Relaxed structures: F-43m InP(111)A on P-6m2 InSe(0001)

4 cells of InP(111)A on 4 of InSe(0001), with [1-10] along [11-20]; the film is strained by −3.3% and −3.3% in the plane and +2.2% along its normal. The learned potential PET-MAD placed the film on the substrate, for up to three pairs of terminations. DFT then relaxed up to 6 Å on each side of the interface, with the rest of the substrate held and the rest of the film rigid, and the same atoms of each slab alone.

The interface (60 In, 28 P and 32 Se atoms), relaxed in r2SCAN+rVV10:
120
Lattice="8.0519 0 0 -4.026 6.9732 0 0 0 71.68" pbc="T T F"
Se 0.005 0.007 7.774
Se 4.031 0.007 7.774
Se -2.008 3.493 7.774
Se 2.018 3.493 7.774
In 0.005 2.331 9.046
In 4.031 2.331 9.046
In -2.008 5.817 9.046
In 2.018 5.817 9.046
In 0 2.324 11.835
In 4.026 2.324 11.835
In -2.013 5.811 11.835
In 2.013 5.811 11.835
Se 0 0 13.103
Se 4.026 0 13.103
Se -2.013 3.487 13.103
Se 2.013 3.487 13.103
Se 2.013 1.162 16.224
Se 6.039 1.162 16.224
Se 0 4.649 16.224
Se 4.026 4.649 16.224
In 0 0 17.492
In 4.026 0 17.492
In -2.013 3.487 17.492
In 2.013 3.487 17.492
In 0 0 20.28
In 4.026 0 20.28
In -2.013 3.487 20.28
In 2.013 3.487 20.28
Se 2.013 1.162 21.548
Se 6.039 1.162 21.548
Se 0 4.649 21.548
Se 4.026 4.649 21.548
Se 0 0 24.67
Se 4.026 0 24.67
Se -2.013 3.487 24.67
Se 2.013 3.487 24.67
In 0 2.324 25.938
In 4.026 2.324 25.938
In -2.013 5.811 25.938
In 2.013 5.811 25.938
In 0 2.324 28.726
In 4.026 2.324 28.726
In -2.013 5.811 28.726
In 2.013 5.811 28.726
Se 0 0 29.993
Se 4.026 0 29.993
Se -2.013 3.487 29.993
Se 2.013 3.487 29.993
Se 2.013 1.162 33.115
Se 6.039 1.162 33.115
Se 0 4.649 33.115
Se 4.026 4.649 33.115
In 4.029 0.003 34.38
In 8.047 0.002 34.382
In 2.012 3.487 34.363
In 6.038 3.482 34.38
In 2.014 3.479 37.141
In 4.085 0.029 37.17
In 7.989 0.029 37.172
In 6.037 3.411 37.17
Se 2.013 1.151 38.391
Se -0.004 4.644 38.386
Se 4.029 4.644 38.392
Se 6.037 1.156 38.544
In 2.012 1.335 41.474
In 3.847 4.515 41.474
In 0.116 4.55 41.472
P -0.332 2.135 41.668
P 4.38 2.088 41.659
P 1.984 6.146 41.669
P -2.049 5.799 41.768
In -0.031 2.294 44.231
In 4.043 2.281 44.225
In 1.994 5.802 44.232
In -2.037 5.791 44.342
P 2.01 3.454 45.176
P 6.028 3.452 45.223
P -0.005 6.95 45.223
P 3.991 6.959 45.222
In 1.987 3.469 47.747
In 6.013 3.469 47.747
In -0.026 6.956 47.747
In 4 6.956 47.747
P 1.988 1.144 48.68
P 6.014 1.144 48.68
P -0.025 4.631 48.68
P 4.001 4.631 48.68
In 1.987 1.145 51.22
In 6.013 1.145 51.22
In -0.026 4.631 51.22
In 4 4.631 51.22
P -0.025 2.306 52.152
P 4.001 2.306 52.152
P -2.038 5.793 52.152
P 1.988 5.793 52.152
In -0.025 2.307 54.692
In 4 2.307 54.692
In -2.038 5.793 54.692
In 1.987 5.793 54.692
P 1.988 3.469 55.625
P 6.014 3.469 55.625
P -0.025 6.955 55.625
P 4.001 6.955 55.625
In 1.987 3.469 58.164
In 6.013 3.469 58.164
In -0.026 6.956 58.164
In 4 6.956 58.164
P 6.014 1.142 59.034
P -0.024 4.631 59.035
P 3.999 4.633 59.034
P 1.988 1.145 59.232
In 6.005 0.993 61.553
In 0.102 4.713 61.556
In 3.863 4.717 61.553
In 1.98 1.152 61.925
P 4.091 2.369 62.545
P -0.131 2.365 62.551
P -2.042 5.691 62.552
P 1.983 5.796 62.77
In 6.003 3.475 63.914

The strained slab of F-43m InP(111)A alone (28 In and 28 P atoms), relaxed in r2SCAN+rVV10:
56
Lattice="8.0519 0 0 -4.026 6.9732 0 0 0 35.84" pbc="T T F"
In 2.016 1.329 6.745
In 0.138 4.533 6.748
In 3.848 4.503 6.746
P 4.38 2.081 6.849
P -0.327 2.124 6.856
P -2.037 5.785 6.948
P 1.992 6.139 6.859
In -0.026 2.284 9.432
In 4.042 2.275 9.428
In 2.002 5.794 9.434
In -2.029 5.78 9.537
P 2.011 3.448 10.384
P 6.032 3.441 10.422
P 0.002 6.942 10.422
P 4.001 6.949 10.422
In 1.993 3.454 12.949
In 6.019 3.454 12.949
In -0.02 6.94 12.949
In 4.006 6.94 12.949
P 1.994 1.129 13.882
P 6.02 1.129 13.882
P -0.019 4.616 13.882
P 4.007 4.616 13.882
In 1.993 1.129 16.421
In 6.019 1.129 16.421
In -0.02 4.616 16.421
In 4.006 4.616 16.421
P -0.019 2.291 17.354
P 4.007 2.291 17.354
P -2.032 5.778 17.354
P 1.994 5.778 17.354
In -0.02 2.292 19.894
In 4.006 2.292 19.894
In -2.033 5.778 19.894
In 1.993 5.778 19.894
P 1.994 3.453 20.827
P 6.02 3.453 20.827
P -0.019 6.94 20.827
P 4.007 6.94 20.827
In 1.993 3.454 23.366
In 6.019 3.454 23.366
In -0.02 6.94 23.366
In 4.006 6.94 23.366
P 6.02 1.127 24.235
P -0.018 4.616 24.237
P 4.005 4.618 24.236
P 1.994 1.13 24.433
In 6.011 0.978 26.755
In 0.107 4.697 26.758
In 3.869 4.702 26.755
In 1.985 1.137 27.127
P 4.097 2.354 27.747
P -0.125 2.35 27.753
P -2.036 5.676 27.754
P 1.989 5.781 27.971
In 6.009 3.46 29.116

The interface (60 In, 28 P and 32 Se atoms), relaxed in r2SCAN+rVV10:
120
Lattice="8.0519 0 0 -4.026 6.9732 0 0 0 69.12" pbc="T T F"
Se 0.005 0.007 6.884
Se 4.031 0.007 6.884
Se -2.008 3.493 6.884
Se 2.018 3.493 6.884
In 0.005 2.331 8.156
In 4.031 2.331 8.156
In -2.008 5.817 8.156
In 2.018 5.817 8.156
In 0 2.324 10.945
In 4.026 2.324 10.945
In -2.013 5.811 10.945
In 2.013 5.811 10.945
Se 0 0 12.213
Se 4.026 0 12.213
Se -2.013 3.487 12.213
Se 2.013 3.487 12.213
Se 2.013 1.162 15.334
Se 6.039 1.162 15.334
Se 0 4.649 15.334
Se 4.026 4.649 15.334
In 0 0 16.603
In 4.026 0 16.603
In -2.013 3.487 16.603
In 2.013 3.487 16.603
In 0 0 19.39
In 4.026 0 19.39
In -2.013 3.487 19.39
In 2.013 3.487 19.39
Se 2.013 1.162 20.658
Se 6.039 1.162 20.658
Se 0 4.649 20.658
Se 4.026 4.649 20.658
Se 0 0 23.78
Se 4.026 0 23.78
Se -2.013 3.487 23.78
Se 2.013 3.487 23.78
In 0 2.324 25.048
In 4.026 2.324 25.048
In -2.013 5.811 25.048
In 2.013 5.811 25.048
In 0 2.324 27.836
In 4.026 2.324 27.836
In -2.013 5.811 27.836
In 2.013 5.811 27.836
Se 0 0 29.103
Se 4.026 0 29.103
Se -2.013 3.487 29.103
Se 2.013 3.487 29.103
Se 2.013 1.162 32.225
Se 6.039 1.162 32.225
Se 0 4.649 32.225
Se 4.026 4.649 32.225
In 0.007 0.014 33.439
In 4.053 0.02 33.522
In 2.011 3.485 33.483
In 6.03 3.419 33.55
In -2.167 4.562 36.101
In -0.247 0.631 36.167
In 2.315 3.41 36.337
In -0.225 6.629 36.301
Se 3.574 5.327 37.596
P 5.791 0.614 37.697
Se 1.923 1.014 37.699
Se 4.85 2.682 37.744
Se 0.105 4.059 37.682
In 6.141 0.077 40.166
In 0.22 3.604 40.237
In 4.285 3.56 40.218
In 2.118 0.199 40.279
P 2.255 4.74 41.12
P -1.802 4.811 41.107
P 0.062 1.287 41.153
P 4.179 1.258 41.208
In 0.145 1.287 43.701
In 4.173 1.286 43.729
In -1.864 4.781 43.678
In 2.167 4.776 43.679
P 2.163 2.451 44.623
P 6.189 2.451 44.623
P 0.15 5.937 44.623
P 4.176 5.937 44.623
In 2.162 2.451 47.163
In 6.188 2.451 47.163
In 0.15 5.938 47.163
In 4.175 5.938 47.163
P 2.163 0.126 48.096
P 6.189 0.126 48.096
P 0.15 3.613 48.096
P 4.176 3.613 48.096
In 2.162 0.127 50.635
In 6.188 0.127 50.635
In 0.15 3.613 50.635
In 4.175 3.613 50.635
P 0.15 1.289 51.568
P 4.176 1.289 51.568
P -1.863 4.775 51.568
P 2.163 4.775 51.568
In 0.149 1.289 54.108
In 4.175 1.289 54.108
In -1.863 4.775 54.108
In 2.162 4.775 54.108
P 2.163 2.451 55.041
P 6.189 2.451 55.041
P 0.15 5.937 55.041
P 4.176 5.937 55.041
In 2.142 2.466 57.584
In 6.187 2.464 57.585
In 0.141 5.933 57.586
In 4.167 5.946 57.584
P 2.173 0.146 58.527
P 6.163 0.143 58.528
P 0.139 3.619 58.492
P 4.165 3.6 58.527
In 0.132 3.622 61.038
In 4.153 3.989 61.045
In -2.203 6.921 61.042
In 2.477 6.916 61.043
P 0.133 1.365 62.199
P -1.824 4.746 62.199
P 2.085 4.75 62.204

The strained slab of F-43m InP(111)A alone (28 In and 28 P atoms), relaxed in r2SCAN+rVV10:
56
Lattice="8.0519 0 0 -4.026 6.9732 0 0 0 38.4" pbc="T T F"
P 0.209 5.935 7.238
In 2.425 0.009 8.876
In 6.049 0.024 8.872
In 0.197 3.832 8.87
P 0.214 1.283 9.528
In 4.201 3.635 9.856
P 4.236 1.236 10.178
P -1.756 4.802 10.178
P 2.127 4.828 10.2
In 0.199 1.291 12.381
In 4.226 1.292 12.683
In -1.814 4.776 12.684
In 2.214 4.776 12.697
P 2.214 2.452 13.55
P 6.24 2.452 13.55
P 0.201 5.939 13.55
P 4.227 5.939 13.55
In 2.213 2.452 16.09
In 6.239 2.452 16.09
In 0.2 5.939 16.09
In 4.226 5.939 16.09
P 2.214 0.128 17.023
P 6.24 0.128 17.023
P 0.201 3.614 17.023
P 4.227 3.614 17.023
In 2.213 0.128 19.563
In 6.239 0.128 19.563
In 0.2 3.615 19.563
In 4.226 3.615 19.563
P 0.201 1.29 20.495
P 4.227 1.29 20.495
P -1.812 4.777 20.495
P 2.214 4.777 20.495
In 0.2 1.29 23.035
In 4.226 1.29 23.035
In -1.813 4.777 23.035
In 2.213 4.777 23.035
P 2.214 2.452 23.968
P 6.24 2.452 23.968
P 0.201 5.939 23.968
P 4.227 5.939 23.968
In 2.193 2.467 26.511
In 6.238 2.465 26.512
In 0.192 5.935 26.513
In 4.218 5.947 26.512
P 0.19 3.621 27.42
P 2.224 0.147 27.454
P 6.214 0.144 27.455
P 4.216 3.602 27.454
In 0.182 3.624 29.965
In 4.203 3.99 29.972
In -2.152 6.922 29.969
In 2.527 6.917 29.971
P 0.184 1.366 31.126
P -1.773 4.748 31.126
P 2.136 4.751 31.131
